Computed properties of K3In2Cl5 (I4/mmm)

K3In2Cl5 was derived from K3In2Br5 (I4/mmm; itself a constructed crystal) by replacing Br by Cl.

How was it computed?
We optimised the atoms and lattice with plane-wave r2SCAN in our DFT code, keeping the symmetry. We then ran the hybrid HSE06 (VASP) on the result. For comparison we relaxed it with PBEsol (our DFT code) and the machine-learned potential PET-OMat-S.

Computing times, on virtual CPUs of a shared AMD EPYC server
Method | k-points | One run
r2SCAN (our DFT code) | 5×5×5 | 59 s on 1 CPU
PBEsol (our DFT code) | 5×5×5 | 31 s on 1 CPU
mBEEF (VASP) | 5×5×5 | not given
TPSS (VASP) | 5×5×5 | not given
HSE06 (VASP) | 3×3×3 | not given
PET-OMat-S | n/a | under 1 s on 1 CPU
One run is the wall time to compute the 10-atom cell from scratch, at fixed geometry with those k-points, plus any analysis of its bands, orbitals and charges, which differs between methods.

Where are the atoms?
Tetragonal, I4/mmm (No. 139), with a = 4.476 Å, c = 31.640 Å
K 2a (0, 0, 0), 4e (0, 0, 0.1992)
Cl 2b (0, 0, 1/2), 4e (0, 0, 0.0995), 4e (0, 0, 0.2987)
In 4e (0, 0, 0.3998)

K has 6 Cl at 3.15 to 3.17 Å; In has 6 Cl at 3.17 to 3.20 Å.

What does the calculation predict?
Property | r2SCAN | HSE06 | PBEsol | PET-OMat-S
Band gap (eV) | 2.23 | 2.65 | 1.75 | n/a
Formation energy (eV/atom) | −1.707 | n/a | −1.509 | −1.650
Volume per atom (Å³) | 31.70 | n/a | 30.54 | 33.00
Bulk modulus (GPa) | n/a | n/a | 20 | 16
Harmonic-mean electron mass (m_e) | 0.400 | n/a | 0.362 | n/a
Harmonic-mean hole mass (m_e) | 0.50 | n/a | 0.44 | n/a
Mean electronic permittivity | 3.39 | n/a | 3.77 | n/a
Shear modulus (GPa) | n/a | n/a | 8 | 8

In r2SCAN the gap is direct; the valence edge is mainly In s and Cl p; the conduction edge is mainly In p.

What is known of its stability?
At 0 K, r2SCAN finds a vibration that is very soft or unstable.